Relaxed structures from a DFT study of these cases:
- a 2-atom Pd cluster on bare α-Al2O3(0001)
- a single Pd adatom on bare α-Al2O3(0001)
- a 3-atom Pd cluster on bare α-Al2O3(0001)
- a 4-atom Pd cluster on bare α-Al2O3(0001)
- a 5-atom Pd cluster on bare α-Al2O3(0001)
- a 6-atom Pd cluster on bare α-Al2O3(0001)

They can include metastable forms and reference structures, such as a clean host or a free molecule. Learned potentials proposed many of the starting structures, and made any amorphous part.

A slab (Al56O84Pd3, net moment 2 μB), relaxed in r2SCAN+rVV10 with the first 35 atoms held:
143
Lattice="12.5758 0 0 -6.2879 10.891 0 0 0 25.3" pbc="T T F"
Al 0.001 0 2
Al 8.085 1.556 2
Al 3.594 3.112 2
Al -0.897 4.668 2
Al 7.187 6.224 2
Al 2.696 7.78 2
Al -1.796 9.336 2
O 11.002 0.59 2.137
O 1.299 1.069 2.137
O 3.871 1.453 2.137
O 6.511 2.146 2.137
O 9.383 2.625 2.137
O -0.621 3.009 2.137
O 2.019 3.702 2.137
O 4.892 4.181 2.137
O 7.464 4.565 2.137
O -2.472 5.258 2.137
O 0.401 5.737 2.137
O 2.972 6.121 2.137
O 5.612 6.814 2.137
O -4.091 7.293 2.137
O -1.519 7.677 2.137
O 1.121 8.369 2.137
O 3.994 8.848 2.137
O 6.565 9.233 2.137
O -3.37 9.925 2.137
O -0.498 10.404 2.137
O 2.074 10.789 2.137
Al 5.39 1.038 3.002
Al 0.899 2.593 3.002
Al 8.984 4.149 3.002
Al 4.492 5.705 3.002
Al 0.001 7.261 3.002
Al -4.49 8.817 3.002
Al 3.594 10.373 3.002
Al 2.695 0.517 3.285
Al 10.78 2.075 3.284
Al 6.289 3.629 3.282
Al 1.797 5.185 3.284
Al -2.693 6.745 3.283
Al 5.392 8.3 3.282
Al 0.897 9.855 3.284
O 4.284 0.067 4.274
O 6.795 0.562 4.281
O 9.591 0.936 4.283
O -0.218 1.619 4.283
O 2.299 2.118 4.282
O 5.103 2.491 4.282
O 7.87 3.175 4.283
O 10.385 3.673 4.287
O 0.611 4.046 4.285
O 3.378 4.73 4.287
O 5.895 5.226 4.279
O 8.699 5.595 4.275
O -1.112 6.282 4.286
O 1.403 6.78 4.287
O 4.199 7.156 4.285
O 6.971 7.841 4.274
O -3.087 8.337 4.28
O -0.285 8.711 4.282
O 2.478 9.397 4.285
O 4.987 9.899 4.277
O -4.776 10.272 4.273
Al 0.003 -0.001 5.172
Al 8.082 1.559 5.176
Al 3.593 3.107 5.179
Al -0.896 4.666 5.181
Al 7.194 6.227 5.151
Al 2.69 7.779 5.176
Al -1.797 9.341 5.176
Al 5.387 1.034 5.585
Al 0.899 2.589 5.588
Al 8.986 4.149 5.584
Al 4.489 5.698 5.581
Al -0.003 7.261 5.586
Al -4.478 8.822 5.614
Al 3.591 10.38 5.576
O 6.557 9.458 6.425
O -3.171 9.827 6.445
O 8.377 0.099 6.487
O 11.164 0.47 6.489
O 1.112 0.974 6.478
O 3.881 1.659 6.482
O 6.684 2.032 6.477
O 9.197 2.534 6.483
O -0.613 3.218 6.481
O 2.191 3.59 6.482
O 4.707 4.088 6.481
O 7.48 4.771 6.485
O -2.315 5.148 6.503
O 0.212 5.645 6.49
O 2.996 6.33 6.506
O 5.783 6.706 6.454
O 8.299 7.17 6.454
O -1.506 7.881 6.476
O 1.299 8.25 6.483
O 3.807 8.75 6.479
O -0.676 10.312 6.479
Al 5.41 8.324 7.37
Al 2.687 0.485 7.489
Al 10.787 2.066 7.476
Al 6.286 3.629 7.468
Al 1.793 5.179 7.487
Al -2.704 6.782 7.476
Al 0.887 9.849 7.478
Al 7.187 6.244 7.712
Al 8.079 1.553 7.756
Al 3.586 3.095 7.758
Al -0.905 4.672 7.766
Al 2.697 7.774 7.768
Al -1.825 9.334 7.761
Al -6.253 10.864 7.767
O 6.825 7.832 8.504
O 6.965 0.445 8.624
O 9.6 1.153 8.628
O -0.398 1.503 8.624
O 2.469 1.993 8.627
O 5.113 2.701 8.624
O 7.672 3.076 8.622
O -2.014 3.555 8.632
O 0.616 4.243 8.628
O 3.188 4.622 8.634
O 6.078 5.135 8.601
O -1.314 6.195 8.637
O 1.575 6.67 8.636
O -2.962 8.242 8.582
O -0.286 8.916 8.618
O 2.301 9.297 8.627
O 5.156 9.761 8.608
O -4.748 10.421 8.592
O -2.192 10.86 8.633
O 8.678 5.8 8.672
O 4.251 7.354 8.66
Al 3.587 10.386 8.719
Al 5.391 1.039 8.766
Al 0.894 2.581 8.77
Al 8.982 4.125 8.75
Al 4.493 5.671 8.798
Al -0.007 7.26 8.767
Al -4.448 8.847 9.284
Pd 5.813 7.88 10.413
Pd 8.181 6.72 10.728
Pd -4.897 8.961 11.742

A slab (Al56O84Pd3, net moment 2 μB), relaxed in r2SCAN+rVV10 with the first 35 atoms held:
143
Lattice="12.5758 0 0 -6.2879 10.891 0 0 0 25.3" pbc="T T F"
Al 0.001 0 2
Al 8.085 1.556 2
Al 3.594 3.112 2
Al -0.897 4.668 2
Al 7.187 6.224 2
Al 2.696 7.78 2
Al -1.796 9.336 2
O 11.002 0.59 2.137
O 1.299 1.069 2.137
O 3.871 1.453 2.137
O 6.511 2.146 2.137
O 9.383 2.625 2.137
O -0.621 3.009 2.137
O 2.019 3.702 2.137
O 4.892 4.181 2.137
O 7.464 4.565 2.137
O -2.472 5.258 2.137
O 0.401 5.737 2.137
O 2.972 6.121 2.137
O 5.612 6.814 2.137
O -4.091 7.293 2.137
O -1.519 7.677 2.137
O 1.121 8.369 2.137
O 3.994 8.848 2.137
O 6.565 9.233 2.137
O -3.37 9.925 2.137
O -0.498 10.404 2.137
O 2.074 10.789 2.137
Al 5.39 1.038 3.002
Al 0.899 2.593 3.002
Al 8.984 4.149 3.002
Al 4.492 5.705 3.002
Al 0.001 7.261 3.002
Al -4.49 8.817 3.002
Al 3.594 10.373 3.002
Al 2.692 0.519 3.284
Al 10.781 2.071 3.284
Al 6.287 3.631 3.284
Al 1.799 5.188 3.286
Al -2.694 6.743 3.278
Al 5.392 8.3 3.287
Al 0.9 9.853 3.282
O 4.28 0.068 4.273
O 6.79 0.562 4.28
O 9.591 0.94 4.287
O -0.213 1.617 4.283
O 2.305 2.118 4.286
O 5.102 2.492 4.284
O 7.868 3.17 4.287
O 10.385 3.668 4.28
O 0.617 4.041 4.277
O 3.38 4.734 4.287
O 5.898 5.227 4.292
O 8.692 5.591 4.277
O -1.112 6.279 4.279
O 1.405 6.785 4.287
O 4.205 7.157 4.292
O 6.965 7.843 4.277
O -3.093 8.337 4.266
O -0.282 8.714 4.27
O 2.482 9.401 4.282
O 4.989 9.901 4.278
O -4.78 10.271 4.28
Al -1.8 9.333 5.137
Al 8.078 1.549 5.181
Al 3.596 3.117 5.183
Al -0.884 4.659 5.163
Al 7.186 6.232 5.176
Al 2.698 7.789 5.188
Al 6.285 10.889 5.184
Al 5.384 1.038 5.579
Al 0.908 2.586 5.589
Al 8.977 4.139 5.555
Al 4.49 5.716 5.597
Al 0.017 7.257 5.598
Al -4.505 8.829 5.61
Al 3.601 10.371 5.588
O 8.293 7.173 6.426
O -1.514 7.89 6.425
O -3.178 9.818 6.444
O 8.373 0.11 6.479
O 11.172 0.479 6.484
O 1.119 0.972 6.484
O 3.887 1.656 6.492
O 6.675 2.027 6.483
O 9.195 2.551 6.503
O -0.605 3.212 6.474
O 2.192 3.591 6.489
O 4.708 4.095 6.485
O 7.506 4.761 6.519
O -2.307 5.134 6.465
O 0.209 5.627 6.471
O 2.974 6.334 6.499
O 5.793 6.705 6.496
O 1.302 8.267 6.472
O 3.808 8.762 6.498
O 6.554 9.452 6.46
O -0.675 10.305 6.466
Al -2.699 6.751 7.316
Al 2.68 0.491 7.49
Al 10.796 2.058 7.482
Al 6.28 3.641 7.49
Al 1.783 5.205 7.498
Al 5.419 8.312 7.511
Al 0.904 9.848 7.454
Al -0.879 4.66 7.743
Al -1.814 9.333 7.688
Al 8.073 1.542 7.768
Al 3.58 3.119 7.764
Al 7.192 6.283 7.783
Al 2.679 7.779 7.778
Al -6.259 10.861 7.774
O -2.985 8.202 8.492
O 6.945 0.43 8.621
O 9.6 1.137 8.623
O -0.39 1.511 8.626
O 2.477 1.996 8.633
O 5.101 2.712 8.631
O 7.66 3.061 8.629
O -2.008 3.565 8.605
Al 8.972 4.115 8.558
O 0.62 4.249 8.639
O 3.19 4.652 8.632
O 6.081 5.139 8.631
O 8.74 5.804 8.615
O -1.286 6.217 8.573
O 1.525 6.694 8.648
O 4.213 7.371 8.639
O 6.849 7.806 8.633
O -0.297 8.902 8.593
O 2.278 9.309 8.637
O 5.169 9.788 8.646
O -4.747 10.431 8.611
O -2.187 10.834 8.613
Al 5.375 1.05 8.713
Al 0.902 2.585 8.774
Al 4.498 5.712 8.78
Al 3.591 10.369 8.76
Al -0.018 7.274 9.106
Al -4.469 8.85 9.273
Pd -2.627 6.977 10.251
Pd -1.173 8.98 10.713
Pd -3.688 8.79 11.624

A slab (Al56O84Pd3), relaxed in r2SCAN+rVV10 with the first 35 atoms held:
143
Lattice="12.5758 0 0 -6.2879 10.891 0 0 0 25.3" pbc="T T F"
Al 0.001 0 2
Al 8.085 1.556 2
Al 3.594 3.112 2
Al -0.897 4.668 2
Al 7.187 6.224 2
Al 2.696 7.78 2
Al -1.796 9.336 2
O 11.002 0.59 2.137
O 1.299 1.069 2.137
O 3.871 1.453 2.137
O 6.511 2.146 2.137
O 9.383 2.625 2.137
O -0.621 3.009 2.137
O 2.019 3.702 2.137
O 4.892 4.181 2.137
O 7.464 4.565 2.137
O -2.472 5.258 2.137
O 0.401 5.737 2.137
O 2.972 6.121 2.137
O 5.612 6.814 2.137
O -4.091 7.293 2.137
O -1.519 7.677 2.137
O 1.121 8.369 2.137
O 3.994 8.848 2.137
O 6.565 9.233 2.137
O -3.37 9.925 2.137
O -0.498 10.404 2.137
O 2.074 10.789 2.137
Al 5.39 1.038 3.002
Al 0.899 2.593 3.002
Al 8.984 4.149 3.002
Al 4.492 5.705 3.002
Al 0.001 7.261 3.002
Al -4.49 8.817 3.002
Al 3.594 10.373 3.002
Al 2.694 0.519 3.284
Al 10.781 2.073 3.284
Al 6.288 3.631 3.285
Al 1.798 5.188 3.285
Al -2.693 6.742 3.28
Al 5.391 8.299 3.286
Al 0.9 9.853 3.282
O 4.279 0.067 4.276
O 6.792 0.564 4.283
O 9.593 0.935 4.283
O -0.213 1.615 4.284
O 2.303 2.115 4.286
O 5.102 2.492 4.285
O 7.867 3.173 4.287
O 10.385 3.669 4.278
O 0.615 4.038 4.275
O 3.38 4.731 4.285
O 5.895 5.228 4.289
O 8.692 5.595 4.278
O -1.114 6.283 4.276
O 1.405 6.786 4.282
O 4.204 7.158 4.288
O 6.968 7.843 4.281
O -3.095 8.339 4.271
O -0.283 8.716 4.271
O 2.483 9.402 4.28
O 4.993 9.898 4.28
O -4.779 10.27 4.282
Al -1.798 9.334 5.142
Al 8.086 1.552 5.181
Al 3.593 3.115 5.182
Al -0.888 4.663 5.162
Al 7.187 6.227 5.173
Al 2.694 7.787 5.183
Al 6.286 10.887 5.179
Al 5.391 1.043 5.581
Al 0.901 2.589 5.588
Al 8.978 4.138 5.574
Al 4.487 5.712 5.591
Al 0.014 7.258 5.601
Al -4.497 8.823 5.601
Al 3.596 10.373 5.584
O -1.518 7.901 6.427
O 8.373 0.105 6.484
O 11.172 0.477 6.484
O 1.117 0.97 6.488
O 3.887 1.657 6.49
O 6.681 2.035 6.488
O 9.196 2.531 6.481
O -0.611 3.211 6.475
O 2.191 3.587 6.486
O 4.708 4.093 6.486
O 7.493 4.774 6.509
O -2.308 5.136 6.458
O 0.214 5.621 6.45
O 2.976 6.332 6.489
O 5.788 6.705 6.487
O 8.299 7.177 6.45
O 1.304 8.269 6.466
O 3.806 8.764 6.49
O 6.566 9.447 6.473
O -3.186 9.822 6.458
O -0.673 10.314 6.47
Al -2.674 6.736 7.354
Al 2.69 0.505 7.482
Al 10.782 2.075 7.476
Al 6.286 3.639 7.487
Al 1.778 5.204 7.488
Al 5.388 8.307 7.482
Al 0.904 9.846 7.466
Al -0.888 4.677 7.741
Al -1.786 9.342 7.694
Al 8.081 1.558 7.765
Al 3.584 3.119 7.763
Al 7.191 6.251 7.763
Al 2.664 7.775 7.774
Al -6.279 10.881 7.764
O -1.294 6.226 8.541
O -2.976 8.224 8.497
O 6.954 0.443 8.626
O 9.602 1.144 8.626
O -0.398 1.523 8.623
O 2.474 1.998 8.629
O 5.108 2.704 8.63
O 7.685 3.086 8.632
O -2.018 3.575 8.61
O 0.614 4.254 8.63
O 3.186 4.646 8.628
O 6.072 5.132 8.63
O 1.523 6.684 8.626
O 4.204 7.37 8.627
O 6.8 7.771 8.628
O -0.29 8.897 8.598
O 2.283 9.308 8.638
O 5.169 9.785 8.635
O -4.764 10.459 8.641
O -2.193 10.833 8.622
Al 5.377 1.041 8.736
Al 8.982 4.159 8.746
O 8.724 5.844 8.672
Al 3.591 10.373 8.748
Al 0.899 2.594 8.767
Al 4.489 5.712 8.766
Al -4.512 8.832 9.043
Al -0.025 7.242 9.113
Pd -2.826 7.383 10.419
Pd -0.771 8.674 10.927
Pd -1.946 7.378 12.722

A slab (Al56O84Pd3, net moment 2 μB), relaxed in PBEsol with the first 35 atoms held:
143
Lattice="12.5758 0 0 -6.2879 10.891 0 0 0 25.3" pbc="T T F"
Al 0.001 0 2
Al 8.085 1.556 2
Al 3.594 3.112 2
Al -0.897 4.668 2
Al 7.187 6.224 2
Al 2.696 7.78 2
Al -1.796 9.336 2
O 11.002 0.59 2.137
O 1.299 1.069 2.137
O 3.871 1.453 2.137
O 6.511 2.146 2.137
O 9.383 2.625 2.137
O -0.621 3.009 2.137
O 2.019 3.702 2.137
O 4.892 4.181 2.137
O 7.464 4.565 2.137
O -2.472 5.258 2.137
O 0.401 5.737 2.137
O 2.972 6.121 2.137
O 5.612 6.814 2.137
O -4.091 7.293 2.137
O -1.519 7.677 2.137
O 1.121 8.369 2.137
O 3.994 8.848 2.137
O 6.565 9.233 2.137
O -3.37 9.925 2.137
O -0.498 10.404 2.137
O 2.074 10.789 2.137
Al 5.39 1.038 3.002
Al 0.899 2.593 3.002
Al 8.984 4.149 3.002
Al 4.492 5.705 3.002
Al 0.001 7.261 3.002
Al -4.49 8.817 3.002
Al 3.594 10.373 3.002
Al 2.696 0.517 3.297
Al 10.781 2.075 3.296
Al 6.288 3.63 3.293
Al 1.797 5.185 3.296
Al -2.693 6.745 3.295
Al 5.391 8.299 3.293
Al 0.897 9.855 3.295
O 4.282 0.068 4.284
O 6.795 0.558 4.291
O 9.593 0.938 4.293
O -0.219 1.622 4.295
O 2.3 2.117 4.296
O 5.107 2.489 4.29
O 7.869 3.176 4.293
O 10.385 3.671 4.298
O 0.615 4.046 4.296
O 3.376 4.731 4.297
O 5.895 5.222 4.287
O 8.702 5.595 4.284
O -1.116 6.283 4.298
O 1.398 6.777 4.294
O 4.201 7.157 4.292
O 6.971 7.847 4.28
O -3.087 8.335 4.29
O -0.285 8.712 4.293
O 2.475 9.399 4.293
O 4.985 9.898 4.286
O -4.773 10.274 4.283
Al 0.004 0 5.185
Al 8.081 1.558 5.19
Al 3.599 3.107 5.193
Al -0.895 4.665 5.197
Al 7.193 6.23 5.157
Al 2.687 7.775 5.184
Al -1.798 9.342 5.192
Al 5.385 1.032 5.598
Al 0.904 2.591 5.603
Al 8.985 4.149 5.593
Al 4.487 5.696 5.605
Al -0.006 7.262 5.599
Al -4.475 8.823 5.628
Al 3.59 10.38 5.585
O 6.56 9.461 6.44
O 8.379 0.098 6.506
O 11.162 0.468 6.51
O 1.115 0.976 6.505
O 3.884 1.655 6.506
O 6.682 2.028 6.495
O 9.198 2.538 6.505
O -0.608 3.217 6.503
O 2.194 3.594 6.511
O 4.707 4.079 6.491
O 7.482 4.766 6.504
O -2.321 5.145 6.53
O 0.21 5.649 6.513
O 2.99 6.336 6.516
O 5.788 6.707 6.459
O 8.299 7.169 6.468
O -1.508 7.88 6.5
O 1.292 8.249 6.502
O 3.803 8.752 6.494
O -3.172 9.826 6.466
O -0.677 10.313 6.501
Al 5.407 8.323 7.376
Al 2.688 0.485 7.524
Al 10.79 2.065 7.506
Al 6.28 3.627 7.489
Al 1.805 5.185 7.517
Al -2.709 6.784 7.506
Al 0.884 9.847 7.506
Al 7.18 6.241 7.725
Al 8.079 1.553 7.783
Al 3.593 3.107 7.787
Al -0.9 4.673 7.795
Al 2.694 7.77 7.785
Al -1.832 9.333 7.793
Al -6.25 10.858 7.797
O 6.815 7.831 8.517
O 6.083 5.126 8.62
O -2.969 8.238 8.623
O 5.16 9.749 8.634
O -4.748 10.422 8.64
O 6.973 0.437 8.658
Al 5.391 1.039 8.748
O 9.601 1.162 8.663
O -0.404 1.497 8.66
O 2.481 1.991 8.664
O 5.117 2.712 8.663
O 7.662 3.072 8.653
O -2.001 3.548 8.667
Al 8.984 4.123 8.705
O 0.626 4.256 8.663
O 3.202 4.637 8.675
O 8.673 5.808 8.705
O -1.326 6.193 8.672
O 1.584 6.666 8.673
Al -0.008 7.259 8.748
O 4.254 7.357 8.676
O -0.289 8.925 8.655
O 2.291 9.289 8.655
Al 3.585 10.385 8.687
O -2.202 10.856 8.674
Al 0.896 2.581 8.752
Al 4.515 5.678 8.944
Al -4.465 8.835 9.337
Pd 5.738 7.797 10.385
Pd 8.118 6.684 10.702
Pd -5.025 8.856 11.785

A slab (Al56O84Pd3, net moment 2 μB), relaxed in rev-vdW-DF2 with the first 35 atoms held:
143
Lattice="12.5758 0 0 -6.2879 10.891 0 0 0 25.3" pbc="T T F"
Al 0.001 0 2
Al 8.085 1.556 2
Al 3.594 3.112 2
Al -0.897 4.668 2
Al 7.187 6.224 2
Al 2.696 7.78 2
Al -1.796 9.336 2
O 11.002 0.59 2.137
O 1.299 1.069 2.137
O 3.871 1.453 2.137
O 6.511 2.146 2.137
O 9.383 2.625 2.137
O -0.621 3.009 2.137
O 2.019 3.702 2.137
O 4.892 4.181 2.137
O 7.464 4.565 2.137
O -2.472 5.258 2.137
O 0.401 5.737 2.137
O 2.972 6.121 2.137
O 5.612 6.814 2.137
O -4.091 7.293 2.137
O -1.519 7.677 2.137
O 1.121 8.369 2.137
O 3.994 8.848 2.137
O 6.565 9.233 2.137
O -3.37 9.925 2.137
O -0.498 10.404 2.137
O 2.074 10.789 2.137
Al 5.39 1.038 3.002
Al 0.899 2.593 3.002
Al 8.984 4.149 3.002
Al 4.492 5.705 3.002
Al 0.001 7.261 3.002
Al -4.49 8.817 3.002
Al 3.594 10.373 3.002
Al 2.696 0.517 3.304
Al 10.78 2.075 3.303
Al 6.288 3.629 3.301
Al 1.797 5.185 3.304
Al -2.693 6.745 3.303
Al 5.391 8.3 3.301
Al 0.897 9.855 3.303
O 4.282 0.067 4.293
O 6.795 0.559 4.3
O 9.593 0.937 4.302
O -0.219 1.621 4.303
O 2.3 2.116 4.302
O 5.105 2.491 4.301
O 7.868 3.176 4.302
O 10.385 3.671 4.306
O 0.613 4.047 4.304
O 3.375 4.731 4.306
O 5.894 5.223 4.297
O 8.701 5.597 4.294
O -1.114 6.283 4.304
O 1.402 6.778 4.305
O 4.201 7.157 4.302
O 6.97 7.843 4.291
O -3.087 8.335 4.299
O -0.283 8.713 4.301
O 2.476 9.399 4.303
O 4.988 9.897 4.296
O -4.774 10.273 4.292
Al 0.003 0 5.196
Al 8.082 1.559 5.199
Al 3.595 3.106 5.203
Al -0.895 4.667 5.205
Al 7.192 6.226 5.172
Al 2.69 7.778 5.199
Al -1.796 9.341 5.2
Al 5.386 1.033 5.618
Al 0.9 2.59 5.621
Al 8.986 4.149 5.618
Al 4.487 5.697 5.616
Al -0.002 7.261 5.618
Al -4.477 8.823 5.64
Al 3.591 10.38 5.609
O 8.373 0.098 6.523
O 11.167 0.473 6.525
O 1.115 0.973 6.517
O 3.877 1.656 6.521
O 6.684 2.035 6.513
O 9.2 2.53 6.519
O -0.616 3.217 6.519
O 2.192 3.594 6.522
O 4.709 4.082 6.515
O 7.476 4.77 6.519
O -2.313 5.154 6.539
O 0.215 5.644 6.528
O 2.99 6.329 6.539
O 5.786 6.709 6.487
O 8.301 7.171 6.492
O -1.508 7.881 6.512
O 1.298 8.254 6.519
O 3.808 8.748 6.514
O 6.557 9.454 6.463
O -3.173 9.829 6.482
O -0.674 10.309 6.516
Al 5.407 8.321 7.41
Al 2.687 0.487 7.533
Al 10.787 2.066 7.519
Al 6.285 3.628 7.508
Al 1.796 5.181 7.531
Al -2.702 6.782 7.516
Al 0.887 9.848 7.52
Al 8.08 1.553 7.799
Al 3.588 3.099 7.804
Al -0.905 4.673 7.811
Al 7.184 6.238 7.752
Al 2.695 7.773 7.81
Al -1.824 9.334 7.807
Al -6.254 10.863 7.813
O 6.824 7.827 8.566
O -2.962 8.239 8.642
O 6.97 0.442 8.686
O 9.599 1.158 8.692
O -0.402 1.501 8.687
O 2.474 1.992 8.691
O 5.114 2.706 8.688
O 7.669 3.072 8.685
O -2.01 3.553 8.696
O 0.617 4.249 8.691
O 3.191 4.625 8.701
O 6.081 5.129 8.657
O 8.676 5.802 8.733
O -1.319 6.193 8.7
O 1.58 6.668 8.7
O 4.251 7.355 8.713
O -0.286 8.921 8.681
O 2.297 9.292 8.689
O 5.159 9.757 8.669
O -4.749 10.424 8.656
O -2.196 10.857 8.697
Al 3.586 10.385 8.813
Al 5.391 1.039 8.852
Al 0.894 2.581 8.855
Al 8.982 4.121 8.863
Al 4.5 5.67 8.934
Al -0.007 7.26 8.855
Al -4.447 8.846 9.354
Pd 5.783 7.839 10.483
Pd 8.188 6.679 10.785
Pd -4.918 8.916 11.83

A slab (Al56O84Pd3), relaxed in PBEsol with the first 35 atoms held:
143
Lattice="12.5758 0 0 -6.2879 10.891 0 0 0 25.3" pbc="T T F"
Al 0.001 0 2
Al 8.085 1.556 2
Al 3.594 3.112 2
Al -0.897 4.668 2
Al 7.187 6.224 2
Al 2.696 7.78 2
Al -1.796 9.336 2
O 11.002 0.59 2.137
O 1.299 1.069 2.137
O 3.871 1.453 2.137
O 6.511 2.146 2.137
O 9.383 2.625 2.137
O -0.621 3.009 2.137
O 2.019 3.702 2.137
O 4.892 4.181 2.137
O 7.464 4.565 2.137
O -2.472 5.258 2.137
O 0.401 5.737 2.137
O 2.972 6.121 2.137
O 5.612 6.814 2.137
O -4.091 7.293 2.137
O -1.519 7.677 2.137
O 1.121 8.369 2.137
O 3.994 8.848 2.137
O 6.565 9.233 2.137
O -3.37 9.925 2.137
O -0.498 10.404 2.137
O 2.074 10.789 2.137
Al 5.39 1.038 3.002
Al 0.899 2.593 3.002
Al 8.984 4.149 3.002
Al 4.492 5.705 3.002
Al 0.001 7.261 3.002
Al -4.49 8.817 3.002
Al 3.594 10.373 3.002
Al 2.693 0.519 3.296
Al 10.781 2.072 3.295
Al 6.288 3.631 3.297
Al 1.798 5.189 3.297
Al -2.693 6.742 3.289
Al 5.39 8.3 3.298
Al 0.9 9.852 3.294
O 4.277 0.07 4.285
O 6.792 0.563 4.293
O 9.595 0.937 4.293
O -0.214 1.616 4.296
O 2.304 2.112 4.298
O 5.104 2.493 4.297
O 7.865 3.174 4.3
O 10.384 3.665 4.286
O 0.62 4.035 4.281
O 3.378 4.733 4.297
O 5.897 5.223 4.303
O 8.692 5.594 4.287
O -1.116 6.283 4.282
O 1.406 6.783 4.291
O 4.206 7.157 4.301
O 6.965 7.846 4.29
O -3.099 8.338 4.279
O -0.279 8.718 4.278
O 2.483 9.404 4.288
O 4.991 9.895 4.29
O -4.777 10.272 4.293
Al 8.086 1.549 5.197
Al 3.592 3.115 5.199
Al -0.884 4.661 5.168
Al 7.187 6.231 5.182
Al 2.694 7.79 5.201
Al -1.797 9.336 5.152
Al 6.284 10.885 5.194
Al 5.392 1.043 5.594
Al 0.904 2.586 5.602
Al 8.977 4.133 5.583
Al 4.483 5.711 5.606
Al 0.02 7.258 5.617
Al -4.498 8.828 5.616
Al 3.593 10.373 5.597
O -1.521 7.908 6.421
O 8.375 0.104 6.507
O 11.17 0.476 6.505
O 1.119 0.968 6.514
O 3.891 1.654 6.515
O 6.678 2.037 6.511
O 9.195 2.533 6.502
O -0.61 3.207 6.493
O 2.189 3.584 6.51
O 4.708 4.097 6.51
O -2.315 5.133 6.47
O 0.217 5.612 6.455
O 2.975 6.329 6.517
O 5.787 6.704 6.506
O 8.298 7.174 6.463
O 1.309 8.269 6.478
O 3.806 8.767 6.511
O 6.564 9.446 6.49
O -3.185 9.819 6.48
O -0.672 10.319 6.491
O 7.51 4.774 6.553
Al -2.658 6.747 7.329
Al 2.693 0.496 7.515
Al 10.782 2.075 7.504
Al 6.283 3.637 7.524
Al 1.768 5.212 7.526
Al 5.38 8.31 7.508
Al 0.898 9.835 7.509
Al -1.77 9.342 7.726
Al 8.08 1.556 7.795
Al 3.58 3.118 7.793
Al -0.883 4.679 7.757
Al 7.183 6.257 7.786
Al 2.647 7.771 7.811
Al -6.277 10.877 7.793
O -1.292 6.24 8.522
O -2.979 8.22 8.512
O -2.012 3.578 8.637
O -0.289 8.89 8.621
O 6.961 0.438 8.659
Al 5.375 1.037 8.71
O 9.605 1.157 8.661
O -0.407 1.517 8.658
O 2.48 1.986 8.666
Al 0.898 2.592 8.749
O 5.107 2.712 8.668
O 7.676 3.084 8.672
Al 8.98 4.163 8.723
O 0.61 4.261 8.665
O 3.171 4.642 8.668
O 6.078 5.131 8.666
O 8.722 5.869 8.734
O 1.502 6.686 8.669
O 4.198 7.378 8.661
O 6.784 7.767 8.658
O 2.276 9.306 8.675
O 5.177 9.779 8.672
Al 3.591 10.375 8.722
O -4.763 10.456 8.685
O -2.204 10.825 8.66
Al 4.484 5.711 8.753
Al -4.52 8.819 9.083
Al -0.051 7.259 9.206
Pd -2.846 7.183 10.281
Pd -0.885 8.251 11.301
Pd -1.967 6.335 12.41
